Relaxed structures: P63mc CuI(11-20) on I41/a NbO2(101)

2 cells of CuI(11-20) on 1 of NbO2(101), with [1-10-1] along [1-1-1]; the film is strained by +2.3% and −1.7% in the plane and −0.3% along its normal. The learned potential PET-MAD placed the film on the substrate, for up to three pairs of terminations. DFT then relaxed up to 6 Å on each side of the interface, with the rest of the substrate held and the rest of the film rigid, and the same atoms of each slab alone.

The slab of I41/a NbO2(101) alone (80 Nb and 160 O atoms), relaxed in r2SCAN+rVV10:
240
Lattice="10.1292 0 0 0.8843 10.0905 0 0 0 40.96" pbc="T T F"
O 0.945 3.192 6.699
O 6.449 8.143 6.686
O 0.707 0.341 7.385
O 8.221 3.201 7.399
O 6.202 5.37 7.399
O 3.575 8.197 7.39
Nb 9.631 1.875 7.643
Nb 5.019 6.898 7.653
Nb 7.592 9.232 7.671
Nb 2.046 4.196 7.777
O 8.15 0.494 7.867
O 3.502 5.513 7.929
O 5.434 2.696 8.183
O 0.814 7.722 8.194
Nb 2.175 8.957 8.433
Nb 6.799 3.905 8.469
O 5.3 0.012 8.621
O 2.734 2.771 8.821
O 0.689 5.025 8.812
O 8.258 7.812 8.778
Nb 4.08 1.415 9.111
Nb 9.589 6.466 9.169
O 10.158 2.322 9.467
O 5.5 7.425 9.483
O 2.607 0.036 9.568
O 8.084 5.115 9.605
Nb 8.606 1.06 9.987
Nb 4.17 5.978 10.022
O 7.345 2.478 10.134
O 5.445 4.578 10.159
O 2.685 7.568 10.19
Nb 6.912 8.744 10.159
O 0.847 9.588 10.185
Nb 1.379 3.599 10.369
O 4.713 1.985 10.851
O 2.693 4.846 11.027
O 10.166 7.028 10.955
O 8.248 9.829 11.057
Nb 3.315 0.556 11.418
Nb 8.628 5.79 11.454
O 7.304 7.232 11.534
Nb 1.504 8.328 11.478
O 1.918 2.036 11.615
O 9.994 4.245 11.621
O 5.497 9.2 11.6
Nb 6.033 3.199 11.779
O 9.201 1.437 12.023
O 4.568 6.529 12.021
O 7.375 4.428 12.384
O 2.743 9.465 12.412
Nb 0.404 2.698 12.741
O 6.58 1.626 12.895
O 4.508 3.902 12.883
O 1.836 6.772 12.932
O 10.12 8.787 12.924
Nb 5.82 7.66 13.022
Nb 7.889 0.067 13.079
Nb 3.074 5.314 13.104
O 3.705 1.07 13.501
O 9.217 6.12 13.486
O 7.258 8.969 13.65
O 1.722 3.896 13.743
Nb 5.049 2.305 14.095
O 6.584 6.261 14.25
O 0.944 1.349 14.3
O 9.223 3.36 14.306
O 4.504 8.53 14.265
Nb 10.45 7.254 14.423
Nb 7.875 4.716 14.476
Nb 3.074 9.978 14.455
O 8.46 0.784 14.87
O 3.8 5.794 14.99
O 1.748 8.569 15.005
O 6.332 3.488 15.125
Nb 2.473 4.385 15.54
Nb 7.802 9.646 15.519
Nb 5.226 7.109 15.572
O 5.57 0.912 15.689
O 3.719 2.924 15.694
O 1.044 5.833 15.73
O 9.092 8.101 15.745
Nb 9.743 1.967 15.899
O 2.941 0.376 16.252
O 8.418 5.394 16.345
O 0.958 3.202 16.494
O 6.459 8.243 16.509
Nb 6.903 4.206 16.916
Nb 2.474 9.048 16.89
Nb 9.857 6.703 16.973
O 0.154 0.371 17.112
O 8.212 2.647 17.1
O 5.557 5.575 17.07
O 3.711 7.591 17.063
Nb 4.259 1.575 17.254
O 2.804 4.898 17.582
O 8.302 9.935 17.61
O 5.606 2.808 17.869
O 0.975 7.845 17.896
Nb 8.764 1.077 18.225
O 4.812 0.005 18.379
O 2.74 2.281 18.367
O 10.197 5.152 18.416
O 8.351 7.167 18.409
Nb 4.051 6.039 18.506
Nb 1.305 3.694 18.589
Nb 7.005 8.537 18.564
O 7.448 4.499 18.97
O 2.821 9.54 18.985
O 5.49 7.348 19.134
O 10.082 2.276 19.227
Nb 3.281 0.685 19.58
O 4.816 4.641 19.734
O 2.735 6.909 19.749
O 7.454 1.74 19.79
O 10.188 9.819 19.785
Nb 8.682 5.633 19.907
Nb 1.305 8.357 19.939
Nb 6.106 3.096 19.96
O 7.576 9.254 20.354
O 2.031 4.173 20.474
O 10.108 6.948 20.489
O 4.563 1.868 20.609
Nb 0.705 2.764 21.024
Nb 6.033 8.026 21.003
Nb 3.457 5.489 21.056
O 1.951 1.303 21.178
O 9.404 4.213 21.214
O 7.324 6.481 21.229
O 4.685 9.382 21.173
Nb 7.974 0.347 21.384
O 2.057 8.846 21.736
O 6.649 3.773 21.829
O 9.318 1.582 21.978
O 4.691 6.623 21.993
Nb 5.134 2.585 22.4
Nb 0.705 7.428 22.375
Nb 8.088 5.082 22.457
O 1.942 5.97 22.547
O 6.443 1.026 22.584
O 3.788 3.955 22.555
O 9.399 8.841 22.596
Nb 3.375 10.045 22.738
O 1.035 3.277 23.067
O 6.533 8.314 23.095
O 3.837 1.187 23.353
O 9.335 6.224 23.381
Nb 7.88 9.547 23.709
O 0.971 0.661 23.852
O 8.428 3.531 23.9
O 6.582 5.546 23.893
O 3.927 8.475 23.863
Nb 2.282 4.419 23.99
Nb 5.236 6.916 24.048
Nb 9.666 2.074 24.073
O 5.68 2.879 24.454
O 1.052 7.92 24.47
O 3.721 5.728 24.618
O 8.314 0.655 24.711
Nb 2.396 9.155 25.064
O 3.047 3.021 25.218
O 0.966 5.289 25.233
O 5.685 0.119 25.274
O 8.42 8.198 25.269
Nb 4.337 1.476 25.444
Nb 6.913 4.013 25.391
Nb 9.666 6.737 25.423
O 5.808 7.634 25.838
O 0.262 2.553 25.958
O 8.34 5.328 25.974
O 2.794 0.247 26.093
Nb 9.065 1.144 26.508
Nb 1.689 3.868 26.54
Nb 4.264 6.405 26.487
O 7.636 2.592 26.698
O 5.555 4.86 26.713
O 2.917 7.762 26.657
O 1.066 9.773 26.663
Nb 7.09 8.817 26.868
O 10.417 7.226 27.22
O 4.881 2.153 27.313
O 2.922 5.002 27.477
O 8.434 10.052 27.462
Nb 3.365 0.965 27.884
Nb 6.319 3.462 27.941
Nb 9.066 5.807 27.859
O 2.02 2.334 28.039
O 10.303 4.35 28.031
O 7.631 7.22 28.08
O 5.559 9.496 28.068
Nb 1.606 8.424 28.223
O 9.438 1.652 28.53
O 4.732 6.744 28.567
O 7.597 4.6 28.901
O 2.934 9.696 28.869
Nb 6.117 7.925 29.201
O 6.656 1.901 29.437
O 4.817 3.954 29.441
O 2.045 6.972 29.397
O 10.291 9.014 29.379
Nb 7.96 0.488 29.49
Nb 0.523 2.805 29.489
Nb 3.499 5.355 29.468
O 9.469 6.3 29.777
O 1.982 4.122 29.991
O 3.916 1.333 30.063
O 7.439 9.175 30.092
O 1.12 1.538 30.791
O 9.459 3.603 30.76
O 6.743 6.566 30.779
O 4.783 8.58 30.837
Nb 5.28 2.523 30.934
Nb 8.183 5.32 30.931
Nb 10.62 7.463 30.872
Nb 3.491 10.016 30.944
O 8.652 1.007 31.332
O 4.029 6.011 31.305
O 6.793 3.854 31.412
O 1.932 8.752 31.475
Nb 2.538 4.668 31.805
Nb 8.077 9.722 31.842
O 1.279 6.039 32.191
O 5.95 0.983 32.321
O 3.773 3.325 32.303
O 9.345 8.398 32.296
Nb 5.344 7.193 32.446
Nb 9.908 2.166 32.526
O 1.093 3.418 32.771
O 6.703 8.377 32.764
O 3.108 0.535 32.93
O 8.426 5.409 32.952
Nb 9.928 6.78 33.215
Nb 4.532 1.857 33.307
Nb 2.459 9.2 33.298
Nb 6.766 3.902 33.353
O 5.815 5.596 33.434
O 0.415 0.711 33.531
O 8.39 2.799 33.5
O 3.952 7.92 33.492
O 1.072 7.879 34.124
O 5.636 2.877 34.541

The strained slab of P63mc CuI(11-20) alone (36 Cu and 36 I atoms), relaxed in r2SCAN+rVV10:
72
Lattice="10.1292 0 0 0.8843 10.0905 0 0 0 30.24" pbc="T T F"
I 7.413 0.057 6.692
I 3.319 0.932 6.695
I 2.791 5.095 6.694
I 8.82 5.98 6.693
Cu 5.479 1.182 8.012
Cu 2.364 2.957 8.002
Cu 0.858 6.233 7.995
Cu 7.859 8.009 7.992
Cu 9.025 4.53 8.734
Cu 4.215 4.76 8.736
Cu 4.406 9.575 8.738
Cu 9.72 9.807 8.735
I 10.183 2.268 8.886
I 6.373 3.419 8.894
I 5.56 7.313 8.892
I 1.748 8.462 8.894
Cu 5.919 1.72 10.728
Cu 1.775 2.564 10.735
Cu 1.298 6.767 10.733
Cu 7.283 7.609 10.738
I 3.564 0.704 11.011
I 2.996 4.824 11.008
I 9.071 5.749 11.01
I 8.502 9.87 11.008
I 0.352 2.246 13.021
I 6.363 3.112 13.022
Cu 8.74 4.154 13.023
Cu 4.61 5.008 13.02
I 5.859 7.291 13.021
I 1.741 8.157 13.022
Cu 4.117 9.199 13.023
Cu 10.117 10.053 13.02
I 3.61 0.589 15.123
Cu 5.987 1.631 15.123
Cu 1.857 2.485 15.12
I 3.106 4.769 15.122
I 9.117 5.635 15.123
Cu 1.364 6.676 15.123
Cu 7.364 7.531 15.12
I 8.612 9.814 15.122
I 0.352 2.246 17.223
I 6.363 3.112 17.224
Cu 8.74 4.154 17.224
Cu 4.61 5.008 17.221
I 5.859 7.291 17.223
I 1.741 8.157 17.224
Cu 4.117 9.199 17.224
Cu 10.117 10.053 17.221
I 3.565 0.705 19.234
I 2.996 4.824 19.235
I 9.072 5.75 19.234
I 8.502 9.869 19.235
Cu 5.92 1.72 19.52
Cu 1.775 2.563 19.511
Cu 1.298 6.765 19.52
Cu 7.282 7.609 19.511
I 10.181 2.269 21.356
I 6.372 3.422 21.352
I 5.558 7.315 21.356
I 1.749 8.467 21.352
Cu 9.013 4.527 21.509
Cu 4.219 4.775 21.508
Cu 4.39 9.573 21.509
Cu 9.726 9.82 21.508
Cu 5.476 1.182 22.227
Cu 2.362 2.963 22.237
Cu 0.854 6.228 22.227
Cu 7.869 8.008 22.237
I 7.409 0.055 23.547
I 3.317 0.939 23.548
I 2.786 5.1 23.547
I 8.823 5.984 23.548
